Relaxed surfaces of Ti3Al2O (P4132)

Miller indices refer to the conventional cell with roughly a = 6.9 Å. A slab's termination, or an adsorbate's site, needn't be the most stable one. Unless it was free, the lattice is the bulk crystal's, which may come from another functional.

A (221) slab (32 Al, 16 O and 48 Ti atoms), relaxed in RPBE with the first 48 atoms held:
96
Lattice="9.8593 0 0 4.9297 14.789 0 0 0 23.5453" pbc="T T F"
O 11.112 14.662 6.228
Ti 10.132 2.406 6.25
Al 7.406 3.131 6.372
Al 7.999 8.744 6.43
Ti 9.045 14.055 6.478
Al 3.092 1.952 6.633
Ti 6.946 5.986 6.627
Al 9.879 6.837 6.593
Ti 6.257 11.069 6.608
O 7.467 12.736 6.553
Al 4.912 3.911 6.697
Ti 8.208 0.434 6.761
Al 2.605 7.437 6.828
Ti 11.459 12.822 6.827
Ti 12.979 10.181 6.879
Ti 2.125 4.632 6.968
Ti 6.172 14.513 6.95
O 11.069 10.762 7.176
Ti 9.118 11.378 7.179
Ti 5.37 8.279 7.355
Al 9.167 4.592 7.677
Ti 5.762 1.246 7.802
Al 14.068 12.666 7.775
O 9.859 1.227 7.913
Ti 10.339 9.056 8.348
O 6.153 6.565 8.433
Ti 4.114 5.863 8.621
Ti 1.232 2.736 8.825
Al 7.395 9.741 8.804
Ti 6.988 12.591 8.819
Al 3.168 0.469 8.886
Ti 8.22 2.058 9.017
O 2.465 4.519 9.011
Ti 6.582 4.519 9.011
Ti 8.22 6.979 9.005
Al 9.859 13.38 8.969
Al 3.168 8.569 9.136
Al 4.93 10.446 9.053
Ti 11.092 6.302 9.196
Ti 11.918 11.236 9.203
Al 12.324 14.085 9.218
Ti 4.104 3.142 9.4
Ti 0.406 0.004 9.598
O 6.162 2.465 9.592
Al 9.156 11.15 10.048
Ti 5.743 7.805 10.173
O 9.859 7.805 10.173
Al 9.156 4.461 10.298
Ti 5.312 0.831 10.754
O 6.128 13.147 10.758
Ti 13.939 12.466 10.963
Al 2.46 1.541 11.108
Ti 2.071 4.391 11.124
Al 4.941 5.149 11.245
Al 3.187 7.067 11.244
Ti 11.093 9.292 11.156
Al 9.844 2.219 11.327
Ti 8.24 8.633 11.348
Ti 6.567 11.134 11.355
O 12.311 11.096 11.359
Ti 8.184 13.574 11.353
Al 8.089 0.312 11.524
Ti 7.003 2.999 11.524
Ti 11.063 12.876 11.53
Al 7.412 5.872 11.583
Ti 4.123 9.731 11.742
Ti 10.314 6.578 11.92
O 6.19 9.025 11.91
Al 4.222 2.945 12.366
Ti 5.702 14.329 12.54
O 9.845 14.441 12.465
Al 9.155 11.036 12.687
O 11.139 4.896 13.046
Ti 9.079 4.229 13.183
Ti 5.415 7.338 13.165
Ti 11.987 10.978 13.423
Ti 6.115 1.221 13.475
Ti 3.204 0.457 13.607
Ti 3.356 5.351 13.627
Al 12.318 8.094 13.552
Ti 1.668 2.878 13.663
Al 9.834 8.764 13.743
Al 4.889 11.773 13.661
O 7.53 2.892 13.755
Ti 6.154 4.452 13.814
Ti 6.9 9.584 13.759
Al 12.874 13.684 13.765
Ti 9.062 1.544 13.874
Al 8.123 6.837 13.935
O 1.141 0.965 14.002
Al 7.402 12.5 13.976
Ti 10.075 13.269 14.104
O 4.999 5.897 14.464
Ti 10.661 5.979 14.649
Al 4.306 9.489 14.712
Al 4.122 2.683 14.923

A (221) slab (32 Al, 16 O and 48 Ti atoms), relaxed in RPBE with the first 48 atoms held:
96
Lattice="9.8593 0 0 4.9297 14.789 0 0 0 23.5453" pbc="T T F"
Al 4.125 2.673 6.117
Al 4.291 9.493 6.341
Ti 10.647 5.991 6.398
O 4.988 5.9 6.571
Ti 10.093 13.264 6.949
O 1.142 0.958 7.034
Al 8.105 6.837 7.131
Al 7.411 12.495 7.082
Ti 9.062 1.536 7.163
Ti 6.147 4.455 7.22
O 7.525 2.89 7.289
Al 9.826 8.761 7.303
Ti 6.897 9.585 7.284
Al 12.892 13.693 7.329
Ti 3.214 0.442 7.436
Ti 1.668 2.873 7.372
Ti 3.349 5.35 7.406
Al 4.897 11.77 7.402
Al 12.312 8.089 7.517
Ti 6.122 1.216 7.577
Ti 11.995 10.979 7.636
Ti 9.068 4.231 7.855
Ti 5.402 7.341 7.88
O 11.128 4.9 7.991
Al 9.162 11.033 8.366
Ti 5.714 14.329 8.516
O 9.861 14.434 8.588
Al 4.226 2.934 8.673
Ti 10.266 6.577 9.123
O 6.162 9.038 9.129
Ti 4.104 9.715 9.321
Ti 6.988 3.02 9.519
Al 7.395 5.869 9.503
Ti 11.092 12.875 9.525
Al 8.098 0.353 9.586
Al 9.859 2.23 9.668
Ti 8.22 8.631 9.704
Ti 6.582 11.092 9.71
O 12.324 11.092 9.71
Ti 8.22 13.552 9.717
Al 4.93 5.164 9.753
Al 3.168 7.042 9.835
Al 2.465 1.525 9.918
Ti 2.058 4.375 9.902
Ti 11.092 9.309 9.896
Ti 13.963 12.468 10.1
Ti 5.336 0.817 10.298
O 6.162 13.146 10.291
Al 9.148 4.465 10.77
Ti 5.755 7.786 10.857
O 9.85 7.827 10.894
Al 9.148 11.126 10.982
O 6.16 2.451 11.475
Ti 5.313 14.772 11.451
Ti 4.113 3.133 11.65
Ti 11.938 11.246 11.809
Al 12.362 14.056 11.821
Ti 11.089 6.32 11.85
Al 3.153 8.549 11.928
Ti 8.198 2.053 12.038
O 2.443 4.486 12.018
Ti 6.566 4.5 12.041
Al 4.926 10.471 12.018
Al 9.844 13.391 12.019
Ti 8.22 7.001 12.076
Al 3.185 0.525 12.226
Ti 1.221 2.711 12.215
Al 7.409 9.734 12.28
Ti 7 12.621 12.253
Ti 4.105 5.852 12.415
O 6.147 6.554 12.616
Ti 10.344 9.066 12.705
O 9.847 1.224 13.138
Ti 5.762 1.244 13.255
Al 14.075 12.668 13.301
Al 9.159 4.595 13.381
Ti 5.377 8.272 13.684
O 11.072 10.772 13.848
Ti 9.121 11.391 13.862
Ti 2.117 4.626 14.063
Ti 6.171 14.523 14.108
Al 2.613 7.431 14.234
Ti 12.974 10.18 14.165
Ti 11.455 12.824 14.196
Ti 8.206 0.43 14.288
Al 4.903 3.912 14.354
Ti 6.937 5.986 14.428
Ti 6.266 11.076 14.45
Al 3.081 1.965 14.463
Al 9.887 6.837 14.463
O 7.473 12.74 14.506
Al 8 8.739 14.641
Ti 9.05 14.053 14.559
Al 7.399 3.132 14.684
Ti 10.123 2.41 14.796
O 11.109 14.657 14.808

A (221) slab with CO added as an adsorbate (32 Al, 1 C, 17 O and 48 Ti atoms), relaxed in RPBE with the first 48 atoms held:
98
Lattice="9.8593 0 0 4.9297 14.789 0 0 0 23.5453" pbc="T T F"
Al 4.125 2.673 6.117
Al 4.291 9.493 6.341
Ti 10.647 5.991 6.398
O 4.988 5.9 6.571
Ti 10.093 13.264 6.949
O 1.142 0.958 7.034
Al 8.105 6.837 7.131
Al 7.411 12.495 7.082
Ti 9.062 1.536 7.163
Ti 6.147 4.455 7.22
O 7.525 2.89 7.289
Al 9.826 8.761 7.303
Ti 6.897 9.585 7.284
Al 12.892 13.693 7.329
Ti 3.214 0.442 7.436
Ti 1.668 2.873 7.372
Ti 3.349 5.35 7.406
Al 4.897 11.77 7.402
Al 12.312 8.089 7.517
Ti 6.122 1.216 7.577
Ti 11.995 10.979 7.636
Ti 9.068 4.231 7.855
Ti 5.402 7.341 7.88
O 11.128 4.9 7.991
Al 9.162 11.033 8.366
Ti 5.714 14.329 8.516
O 9.861 14.434 8.588
Al 4.226 2.934 8.673
Ti 10.266 6.577 9.123
O 6.162 9.038 9.129
Ti 4.104 9.715 9.321
Ti 6.988 3.02 9.519
Al 7.395 5.869 9.503
Ti 11.092 12.875 9.525
Al 8.098 0.353 9.586
Al 9.859 2.23 9.668
Ti 8.22 8.631 9.704
Ti 6.582 11.092 9.71
O 12.324 11.092 9.71
Ti 8.22 13.552 9.717
Al 4.93 5.164 9.753
Al 3.168 7.042 9.835
Al 2.465 1.525 9.918
Ti 2.058 4.375 9.902
Ti 11.092 9.309 9.896
Ti 13.963 12.468 10.1
Ti 5.336 0.817 10.298
O 6.162 13.146 10.291
Al 9.145 4.464 10.766
Ti 5.757 7.802 10.867
O 9.844 7.836 10.91
Al 9.149 11.123 10.991
Ti 5.317 14.773 11.441
O 6.158 2.444 11.472
Ti 4.112 3.126 11.647
Ti 11.083 6.312 11.835
Ti 11.943 11.243 11.809
Al 12.347 14.059 11.811
Al 3.168 8.566 11.926
Ti 8.197 2.049 12.037
O 2.447 4.478 12.012
Al 4.928 10.492 12.004
Al 9.839 13.383 12.018
Ti 6.566 4.483 12.054
Ti 8.216 7 12.088
Al 3.184 0.517 12.221
Ti 1.221 2.705 12.214
Ti 7.002 12.628 12.245
Al 7.407 9.741 12.292
Ti 4.097 5.848 12.409
O 6.143 6.527 12.637
Ti 10.376 9.059 12.736
O 9.844 1.218 13.133
Ti 5.759 1.235 13.252
Al 14.071 12.693 13.252
Al 9.162 4.581 13.371
Ti 5.399 8.236 13.724
O 11.094 10.779 13.853
Ti 9.12 11.358 13.88
Ti 2.129 4.626 14.06
Ti 6.17 14.519 14.098
Al 2.59 7.406 14.171
Ti 11.448 12.833 14.187
Ti 8.207 0.427 14.284
Ti 13.026 10.244 14.26
Al 4.905 3.896 14.355
Ti 6.973 5.952 14.449
Al 3.08 1.956 14.459
Al 9.897 6.807 14.474
Ti 6.159 11.132 14.543
O 7.475 12.715 14.492
Ti 9.05 14.04 14.55
Al 8.045 8.72 14.62
Al 7.398 3.113 14.68
Ti 10.118 2.402 14.792
O 11.107 14.659 14.813
C 4.982 9.379 15.205
O 4.634 10.47 15.862

A (221) slab with CO added as an adsorbate (32 Al, 1 C, 17 O and 48 Ti atoms), relaxed in RPBE with the first 48 atoms held:
98
Lattice="9.8593 0 0 4.9297 14.789 0 0 0 23.5453" pbc="T T F"
Al 4.125 2.673 6.117
Al 4.291 9.493 6.341
Ti 10.647 5.991 6.398
O 4.988 5.9 6.571
Ti 10.093 13.264 6.949
O 1.142 0.958 7.034
Al 8.105 6.837 7.131
Al 7.411 12.495 7.082
Ti 9.062 1.536 7.163
Ti 6.147 4.455 7.22
O 7.525 2.89 7.289
Al 9.826 8.761 7.303
Ti 6.897 9.585 7.284
Al 12.892 13.693 7.329
Ti 3.214 0.442 7.436
Ti 1.668 2.873 7.372
Ti 3.349 5.35 7.406
Al 4.897 11.77 7.402
Al 12.312 8.089 7.517
Ti 6.122 1.216 7.577
Ti 11.995 10.979 7.636
Ti 9.068 4.231 7.855
Ti 5.402 7.341 7.88
O 11.128 4.9 7.991
Al 9.162 11.033 8.366
Ti 5.714 14.329 8.516
O 9.861 14.434 8.588
Al 4.226 2.934 8.673
Ti 10.266 6.577 9.123
O 6.162 9.038 9.129
Ti 4.104 9.715 9.321
Ti 6.988 3.02 9.519
Al 7.395 5.869 9.503
Ti 11.092 12.875 9.525
Al 8.098 0.353 9.586
Al 9.859 2.23 9.668
Ti 8.22 8.631 9.704
Ti 6.582 11.092 9.71
O 12.324 11.092 9.71
Ti 8.22 13.552 9.717
Al 4.93 5.164 9.753
Al 3.168 7.042 9.835
Al 2.465 1.525 9.918
Ti 2.058 4.375 9.902
Ti 11.092 9.309 9.896
Ti 13.963 12.468 10.1
Ti 5.336 0.817 10.298
O 6.162 13.146 10.291
Al 9.149 4.464 10.778
Ti 5.752 7.798 10.856
O 9.854 7.824 10.893
Al 9.14 11.127 10.981
Ti 5.322 14.781 11.433
O 6.164 2.454 11.474
Ti 4.117 3.129 11.651
Ti 11.928 11.219 11.773
Al 12.327 14.073 11.807
Ti 11.091 6.321 11.857
Al 3.147 8.539 11.943
Ti 8.203 2.044 12.048
O 2.446 4.486 12.019
Al 4.928 10.442 12.036
Al 9.842 13.374 12.016
Ti 6.574 4.505 12.053
Ti 8.214 7.002 12.088
Al 3.201 0.52 12.22
Ti 1.225 2.712 12.22
Al 7.414 9.737 12.304
Ti 7 12.621 12.25
Ti 4.1 5.846 12.418
O 6.143 6.533 12.618
Ti 10.323 9.057 12.678
O 9.851 1.21 13.135
Al 4.238 12.714 13.078
Ti 5.77 1.24 13.254
Al 9.172 4.595 13.401
Ti 5.424 8.195 13.667
O 11.086 10.747 13.777
Ti 9.146 11.39 13.871
Ti 2.133 4.627 14.069
Ti 6.198 14.534 14.083
Ti 8.24 0.35 14.304
Al 2.657 7.444 14.268
Ti 12.999 10.317 14.267
Ti 11.63 12.751 14.298
Al 4.914 3.895 14.357
Al 3.087 1.954 14.459
Ti 6.953 5.969 14.461
Al 9.908 6.858 14.463
O 7.489 12.723 14.498
Ti 6.173 11.117 14.551
Ti 9.08 14.046 14.56
Al 7.413 3.108 14.687
Al 7.981 8.75 14.663
O 11.079 14.627 14.744
Ti 10.125 2.379 14.799
C 13.352 12.228 15.16
O 4.499 11.452 15.659

A (111) slab (24 Al, 12 O and 36 Ti atoms), relaxed in RPBE with the first 36 atoms held:
72
Lattice="9.8593 0 0 4.9297 8.5384 0 0 0 26.1114" pbc="T T F"
Ti 10.161 1.547 6.233
Ti 6.119 7.503 6.233
Ti 13.298 8.026 6.233
Al 3.061 1.07 6.525
Al 7.402 2.115 6.525
Al 4.326 5.353 6.525
Al 4.93 2.846 7.048
Ti 5.758 0.085 7.51
Ti 2.124 3.509 7.51
Ti 6.906 4.944 7.51
O 0 0 7.606
Al 9.859 5.692 7.76
Al 9.14 3.256 8.188
Al 12.329 6.287 8.188
Al 8.109 7.534 8.188
Ti 8.206 0.451 8.843
Ti 1.217 1.206 8.843
Ti 5.366 6.882 8.843
Ti 4.091 1.431 9.44
Ti 6.575 2.827 9.44
Ti 4.124 4.28 9.44
O 6.152 0.699 9.475
O 2.459 2.861 9.475
O 6.178 4.978 9.475
Ti 11.092 4.511 10.125
Ti 8.22 5.215 10.125
Ti 10.266 7.35 10.125
Al 9.156 2.44 10.683
Al 13.028 6.709 10.683
Al 7.395 7.928 10.683
Al 0 0 11.115
Ti 6.988 0.719 11.474
Ti 2.058 2.127 11.474
Ti 5.743 5.692 11.474
O 9.859 5.692 11.474
Al 4.93 2.846 11.832
Al 4.221 0.407 12.256
Al 7.397 3.452 12.256
Al 3.171 4.679 12.256
Ti 10.269 4.028 12.815
Ti 8.213 6.17 12.815
Ti 11.096 6.879 12.815
Ti 1.634 0.001 13.496
O 7.39 0.01 13.505
Ti 9.042 1.415 13.496
O 1.243 2.134 13.505
O 6.156 6.395 13.505
Ti 4.113 7.123 13.496
Ti 6.167 1.669 14.169
Ti 3.291 2.363 14.169
Ti 5.331 4.506 14.169
Al 8.133 3.79 14.702
Al 12.37 5.149 14.702
Al 9.075 8.139 14.702
Al 9.859 5.692 15.03
O 4.93 2.846 15.49
Ti 10.723 2.806 15.529
Ti 6.928 6.387 15.529
Ti 11.927 7.883 15.529
Al 0 0 15.889
Al 2.504 0.629 16.478
Al 8.062 1.854 16.478
Al 4.222 6.055 16.478
Ti 5.278 1.154 16.748
Ti 3.291 3.391 16.748
Ti 6.221 3.993 16.748
O 11.159 3.804 17.367
Ti 9.169 4.278 17.378
O 7.575 5.511 17.367
Ti 11.429 5.801 17.378
Ti 8.98 6.997 17.378
O 10.845 7.761 17.367
